Relaxed structures: Fm-3m NiSi2(111) on Fd-3m C(100)

6 cells of NiSi2(111) on 12 of C(100), with [10-1] along [011]; the film is strained by +4.1% and −2.8% in the plane and −0.2% along its normal. The learned potential PET-MAD placed the film on the substrate, for up to three pairs of terminations. DFT then relaxed up to 6 Å on each side of the interface, with the rest of the substrate held and the rest of the film rigid, and the same atoms of each slab alone.

The interface (192 C, 24 H, 24 Ni and 48 Si atoms), relaxed in r2SCAN+rVV10:
288
Lattice="-7.5494 0 0 -2.5165 -10.0658 0 0 0 40.32" pbc="T T F"
H -7.795 -8.806 6.866
H -5.279 -8.806 6.866
H -2.762 -8.806 6.866
H -7.795 -6.29 6.866
H -5.279 -6.29 6.866
H -2.762 -6.29 6.866
H -7.795 -3.773 6.866
H -5.279 -3.773 6.866
H -2.762 -3.773 6.866
H -7.795 -1.257 6.866
H -5.279 -1.257 6.866
H -2.762 -1.257 6.866
H -8.911 -8.81 7.632
H -6.395 -8.81 7.632
H -3.878 -8.81 7.632
H -8.911 -6.294 7.632
H -6.395 -6.294 7.632
H -3.878 -6.294 7.632
H -6.395 -3.777 7.632
H -3.878 -3.777 7.632
H -1.362 -3.777 7.632
H -6.395 -1.261 7.632
H -3.878 -1.261 7.632
H -1.362 -1.261 7.632
C -7.401 -8.807 7.884
C -4.884 -8.807 7.884
C -2.368 -8.807 7.884
C -7.401 -6.29 7.884
C -4.884 -6.29 7.884
C -2.368 -6.29 7.884
C -7.401 -3.774 7.884
C -4.884 -3.774 7.884
C -2.368 -3.774 7.884
C -7.401 -1.257 7.884
C -4.884 -1.257 7.884
C -2.368 -1.257 7.884
C -7.554 -7.549 8.719
C -5.038 -7.549 8.719
C -2.522 -7.549 8.719
C -7.554 -5.032 8.719
C -5.038 -5.032 8.719
C -2.522 -5.032 8.719
C -7.554 -2.516 8.719
C -5.038 -2.516 8.719
C -2.522 -2.516 8.719
C -5.038 0.001 8.719
C -2.522 0.001 8.719
C -0.005 0.001 8.719
C -8.809 -7.549 9.618
C -6.293 -7.549 9.618
C -3.776 -7.549 9.618
C -6.293 -5.032 9.618
C -3.776 -5.032 9.618
C -1.26 -5.032 9.618
C -6.293 -2.516 9.618
C -3.776 -2.516 9.618
C -1.26 -2.516 9.618
C -6.293 0 9.618
C -3.776 0 9.618
C -1.26 0 9.618
C -8.807 -8.808 10.501
C -6.291 -8.808 10.501
C -3.774 -8.808 10.501
C -8.807 -6.291 10.501
C -6.291 -6.291 10.501
C -3.774 -6.291 10.501
C -6.291 -3.775 10.501
C -3.774 -3.775 10.501
C -1.258 -3.775 10.501
C -6.291 -1.258 10.501
C -3.774 -1.258 10.501
C -1.258 -1.258 10.501
C -7.549 -8.808 11.389
C -5.033 -8.808 11.389
C -2.517 -8.808 11.389
C -7.549 -6.292 11.389
C -5.033 -6.292 11.389
C -2.517 -6.292 11.389
C -7.55 -3.775 11.389
C -5.033 -3.775 11.389
C -2.517 -3.775 11.389
C -7.55 -1.259 11.389
C -5.033 -1.259 11.389
C -2.517 -1.259 11.389
C -7.549 -7.549 12.275
C -5.033 -7.549 12.275
C -2.517 -7.549 12.275
C -7.549 -5.033 12.275
C -5.033 -5.033 12.275
C -2.517 -5.033 12.275
C -7.549 -2.517 12.275
C -5.033 -2.517 12.275
C -2.517 -2.517 12.275
C -5.033 0 12.275
C -2.517 0 12.275
C 0 0 12.275
C -8.808 -7.549 13.164
C -6.291 -7.549 13.164
C -3.775 -7.549 13.164
C -6.291 -5.033 13.164
C -3.775 -5.033 13.164
C -1.258 -5.033 13.164
C -6.291 -2.517 13.164
C -3.775 -2.517 13.164
C -1.258 -2.517 13.164
C -6.291 0 13.164
C -3.775 0 13.164
C -1.258 0 13.164
C -8.808 -8.808 14.054
C -6.291 -8.808 14.054
C -3.775 -8.808 14.054
C -8.808 -6.291 14.054
C -6.291 -6.291 14.054
C -3.775 -6.291 14.054
C -6.291 -3.775 14.054
C -3.775 -3.775 14.054
C -1.258 -3.775 14.054
C -6.291 -1.258 14.054
C -3.775 -1.258 14.054
C -1.258 -1.258 14.054
C -7.549 -8.808 14.944
C -5.033 -8.808 14.944
C -2.517 -8.808 14.944
C -7.549 -6.291 14.944
C -5.033 -6.291 14.944
C -2.517 -6.291 14.944
C -7.549 -3.775 14.944
C -5.033 -3.775 14.944
C -2.517 -3.775 14.944
C -7.549 -1.258 14.944
C -5.033 -1.258 14.944
C -2.517 -1.258 14.944
C -7.549 -7.549 15.834
C -5.033 -7.549 15.834
C -2.517 -7.549 15.834
C -7.549 -5.033 15.834
C -5.033 -5.033 15.834
C -2.517 -5.033 15.834
C -7.549 -2.517 15.834
C -5.033 -2.517 15.834
C -2.517 -2.517 15.834
C -5.033 0 15.834
C -2.517 0 15.834
C 0 0 15.834
C -8.808 -7.549 16.723
C -6.291 -7.549 16.723
C -3.775 -7.549 16.723
C -6.291 -5.033 16.723
C -3.775 -5.033 16.723
C -1.258 -5.033 16.723
C -6.291 -2.517 16.723
C -3.775 -2.517 16.723
C -1.258 -2.517 16.723
C -6.291 0 16.723
C -3.775 0 16.723
C -1.258 0 16.723
C -8.808 -8.811 17.632
C -6.303 -8.81 17.618
C -3.776 -8.812 17.603
C -8.803 -6.297 17.602
C -6.293 -6.293 17.619
C -3.78 -6.292 17.591
C -6.289 -3.758 17.617
C -3.772 -3.765 17.593
C -1.248 -3.779 17.604
C -6.285 -1.268 17.635
C -1.255 -1.261 17.609
C -3.781 -1.25 17.625
C -2.519 -6.294 18.45
C -5.045 -8.81 18.474
C -2.527 -8.816 18.499
C -7.555 -6.3 18.525
C -5.028 -6.287 18.489
C -7.54 -3.779 18.528
C -2.509 -3.788 18.455
C -5.022 -3.736 18.493
C -7.547 -1.283 18.517
C -2.516 -1.246 18.484
C -7.551 -8.808 18.564
C -5.032 -1.252 18.569
C -2.54 -7.51 19.338
C -2.512 -5.067 19.322
C -5.009 -4.958 19.328
C -2.505 -2.533 19.303
C -5.034 -10.018 19.38
C -5.036 -7.598 19.363
C -7.546 -5.048 19.406
C -7.558 -2.53 19.449
C -0.019 -0.05 19.385
C -7.557 -7.534 19.472
C -4.997 -2.519 19.477
C -5.038 -0.003 19.492
C -3.781 -7.553 20.229
C -6.234 -5.018 20.241
C -3.755 -5.019 20.21
C -3.783 -10.061 20.276
C -8.909 -7.513 20.303
C -1.287 -5.031 20.271
C -3.655 -2.543 20.291
C -1.323 -2.534 20.259
C -6.238 -10.065 20.364
C -6.236 -7.548 20.364
C -6.262 -2.539 20.443
C -6.373 -0.019 20.359
C -4.15 -6.282 20.995
C -9.238 -8.776 21.119
C -3.426 -8.784 21.113
C -5.781 -6.247 21.08
C -3.299 -3.821 21.147
C -1.603 -3.781 21.088
C -3.315 -1.298 21.116
C -1.645 -1.259 21.087
C -8.917 -6.238 21.167
C -6.289 -3.859 21.188
C -6.26 -8.799 21.276
C -6.402 -1.255 21.292
Si -2.95 -5.861 22.339
Si -7.873 -8.753 22.481
Si -7.821 -1.637 22.476
Si -4.693 -8.763 22.575
Si -6.009 -5.063 22.638
Ni -7.972 -3.864 22.822
Si -3.951 -1.774 22.819
Si -8.208 -6.265 22.936
Ni -3.993 -4.045 23.252
Ni -5.821 -0.807 23.394
Ni -2.517 -7.618 23.641
Ni -6.269 -7.365 23.628
Ni -2.034 -0.751 23.614
Si -6.027 -3.031 24.125
Si -4.357 -6.367 24.239
Si -2.129 -3.024 24.151
Si -2.642 -9.761 24.28
Si -6.448 -9.692 24.256
Si -7.949 -4.194 25.583
Si -4.103 -4.131 25.631
Si -5.847 -0.804 25.711
Si -6.302 -7.463 25.822
Si -2.443 -7.524 25.812
Si -2.037 -0.804 25.832
Ni -6.437 -9.742 26.537
Ni -4.309 -6.349 26.525
Ni -6.006 -3.042 26.46
Ni -2.223 -3.017 26.521
Ni -2.643 -9.78 26.6
Ni -8.115 -6.339 26.567
Si -8.276 -8.573 27.295
Si -4.507 -8.578 27.276
Si -6.196 -5.226 27.283
Si -2.407 -5.211 27.287
Si -7.854 -1.936 27.3
Si -4.097 -1.896 27.274
Si -6.461 -9.693 28.854
Si -2.686 -9.693 28.854
Si -8.139 -6.338 28.854
Si -4.364 -6.338 28.854
Si -6.042 -2.982 28.854
Si -2.267 -2.982 28.854
Ni -8.317 -8.557 29.6
Ni -4.542 -8.557 29.6
Ni -6.22 -5.202 29.6
Ni -2.445 -5.202 29.6
Ni -7.897 -1.847 29.6
Ni -4.122 -1.847 29.6
Si -6.387 -7.425 30.391
Si -2.612 -7.425 30.391
Si -8.065 -4.07 30.391
Si -4.29 -4.07 30.391
Si -5.968 -0.715 30.391
Si -2.193 -0.715 30.391
Si -8.294 -8.565 31.96
Si -4.519 -8.565 31.96
Si -6.197 -5.21 31.96
Si -2.422 -5.21 31.96
Si -7.875 -1.855 31.96
Si -4.1 -1.855 31.96
Ni -6.373 -7.429 32.675
Ni -2.599 -7.429 32.675
Ni -8.051 -4.074 32.675
Ni -4.276 -4.074 32.675
Ni -5.954 -0.718 32.675
Ni -2.179 -0.718 32.675
Si -6.542 -9.653 33.43
Si -2.767 -9.653 33.43
Si -8.22 -6.298 33.43
Si -4.445 -6.298 33.43
Si -6.123 -2.943 33.43
Si -2.348 -2.943 33.43

The strained slab of Fm-3m NiSi2(111) alone (24 Ni and 48 Si atoms), relaxed in r2SCAN+rVV10:
72
Lattice="-7.5494 0 0 -2.5165 -10.0658 0 0 0 24" pbc="T T F"
Si -8.033 -8.63 6.674
Si -4.259 -8.63 6.674
Si -5.936 -5.275 6.674
Si -2.162 -5.275 6.674
Si -7.614 -1.92 6.674
Si -3.839 -1.92 6.674
Ni -6.103 -7.511 7.385
Ni -2.328 -7.511 7.385
Ni -7.781 -4.156 7.385
Ni -4.006 -4.156 7.385
Ni -5.683 -0.801 7.384
Ni -1.909 -0.801 7.384
Si -6.282 -9.732 8.093
Si -2.508 -9.732 8.093
Si -7.96 -6.377 8.093
Si -4.185 -6.377 8.093
Si -5.863 -3.022 8.093
Si -2.088 -3.022 8.093
Si -6.116 -7.501 9.663
Si -2.341 -7.501 9.663
Si -7.794 -4.145 9.663
Si -4.019 -4.145 9.663
Si -5.697 -0.79 9.663
Si -1.922 -0.79 9.663
Ni -6.295 -9.722 10.445
Ni -2.521 -9.722 10.445
Ni -7.973 -6.367 10.445
Ni -4.198 -6.367 10.445
Ni -5.876 -3.011 10.445
Ni -2.101 -3.011 10.445
Si -8.155 -8.589 11.221
Si -4.38 -8.589 11.221
Si -6.058 -5.233 11.221
Si -2.283 -5.233 11.221
Si -7.735 -1.878 11.221
Si -3.961 -1.878 11.221
Si -6.317 -9.697 12.779
Si -2.542 -9.697 12.779
Si -7.995 -6.342 12.779
Si -4.22 -6.342 12.779
Si -5.898 -2.986 12.779
Si -2.123 -2.986 12.779
Ni -8.173 -8.561 13.525
Ni -4.398 -8.561 13.525
Ni -6.076 -5.206 13.525
Ni -2.301 -5.206 13.525
Ni -7.753 -1.85 13.525
Ni -3.978 -1.85 13.525
Si -6.243 -7.429 14.316
Si -2.469 -7.429 14.316
Si -7.921 -4.074 14.316
Si -4.146 -4.074 14.316
Si -5.824 -0.718 14.316
Si -2.049 -0.718 14.316
Si -8.15 -8.569 15.884
Si -4.375 -8.569 15.884
Si -6.053 -5.213 15.884
Si -2.278 -5.213 15.884
Si -7.731 -1.858 15.884
Si -3.956 -1.858 15.884
Ni -6.229 -7.433 16.599
Ni -2.454 -7.433 16.599
Ni -7.907 -4.077 16.599
Ni -4.132 -4.077 16.599
Ni -5.81 -0.722 16.599
Ni -2.035 -0.722 16.599
Si -6.398 -9.657 17.354
Si -2.623 -9.657 17.354
Si -8.076 -6.301 17.354
Si -4.301 -6.301 17.354
Si -5.979 -2.946 17.354
Si -2.204 -2.946 17.354
